Relaxed point defects in HfTi5N5 (Cm)

Each is one defect in a periodic cell, named by the atoms that it adds and removes. Nearby atoms may have rearranged, and its site needn't be the most stable one. Unless it was free, the lattice is the bulk crystal's, which may come from another functional.

One N vacancy (Hf8N39Ti40), relaxed in r2SCAN:
87
Lattice="-10.4567 0 -0.0423 3.4455 0 -9.8729 5.2283 -9.1449 0.0212" pbc="T T T"
Ti -0.89 -7.462 -8.685
Ti -3.486 -6.172 -8.651
Ti -6.119 -1.683 -8.706
Ti 4.346 -7.567 -8.602
Ti 1.727 -6.187 -8.61
Hf 4.287 -4.602 -8.615
Hf -0.941 -4.542 -8.636
Ti -3.502 -2.958 -8.632
Ti 1.742 -2.973 -8.63
Ti -0.883 -1.578 -8.623
Hf -3.644 0 -8.58
Hf 1.717 0 -8.64
N -2.615 -7.606 -7.418
N 2.585 -7.607 -7.362
N -0.018 -6.072 -7.388
N 5.212 -6.126 -7.369
N -2.657 -4.572 -7.42
N 2.572 -4.573 -7.399
N -5.246 -3.072 -7.41
N -0.017 -3.019 -7.391
N -2.644 -1.538 -7.383
N 2.614 -1.538 -7.397
N -0.04 0 -7.41
Ti -4.291 -4.6 -6.258
Ti -6.829 0 -6.323
Ti 6.05 -7.541 -6.188
Ti 0.833 -7.447 -6.156
Ti -1.783 -6.201 -6.223
Ti 3.43 -6.191 -6.183
Ti 0.938 -4.545 -6.237
Ti -1.798 -2.954 -6.204
Ti 3.445 -2.944 -6.202
Ti -4.395 -1.698 -6.177
Ti 0.822 -1.604 -6.209
Ti -1.725 0 -6.231
N -0.894 -7.604 -4.982
N 4.327 -7.61 -4.954
N -3.513 -6.121 -4.988
N 1.714 -6.084 -4.957
N -3.514 -3.061 -4.978
N 1.715 -3.024 -4.967
N -6.122 -1.541 -5.003
N -0.901 -1.535 -4.975
Ti -2.576 -7.555 -3.704
Ti 2.648 -7.542 -3.665
Ti -5.2 -6.177 -3.706
Ti 0.032 -6.173 -3.677
Hf -2.653 -4.584 -3.697
Hf 2.575 -4.561 -3.676
Ti -5.197 -2.972 -3.698
Ti 0.028 -2.968 -3.685
Ti -7.804 -1.59 -3.725
Ti -2.581 -1.603 -3.686
Hf -5.245 0 -3.746
Hf -0.038 0 -3.692
N -4.349 -7.61 -2.468
N -1.737 -6.12 -2.451
N -4.376 -4.571 -2.482
N 0.852 -4.574 -2.461
N -6.965 -3.025 -2.472
N -1.738 -3.046 -2.451
N -4.357 -1.53 -2.457
N -6.988 0 -2.496
N -1.759 0 -2.473
N 0.871 -7.614 -2.436
N 3.49 -6.099 -2.43
N 0.879 -1.535 -2.447
Ti -0.927 -7.545 -1.252
Ti 4.312 -7.526 -1.251
Ti -3.53 -6.185 -1.279
Ti 1.701 -6.198 -1.254
Ti -6.019 -4.562 -1.318
Ti -0.791 -4.583 -1.297
Ti 1.698 -2.959 -1.258
Ti -3.528 -2.947 -1.275
Ti -6.155 -1.6 -1.274
Ti -0.916 -1.619 -1.273
Ti -8.657 0 -1.29
Ti -3.403 0 -1.309
N -5.251 -6.084 -0.056
N -7.87 -1.541 -0.057
N -2.642 -7.604 -0.036
N 2.589 -7.612 -0.016
N -0.028 -6.126 -0.026
N -0.023 -3.061 -0.035
N -5.257 -3.019 -0.047
N -2.64 -1.533 -0.037
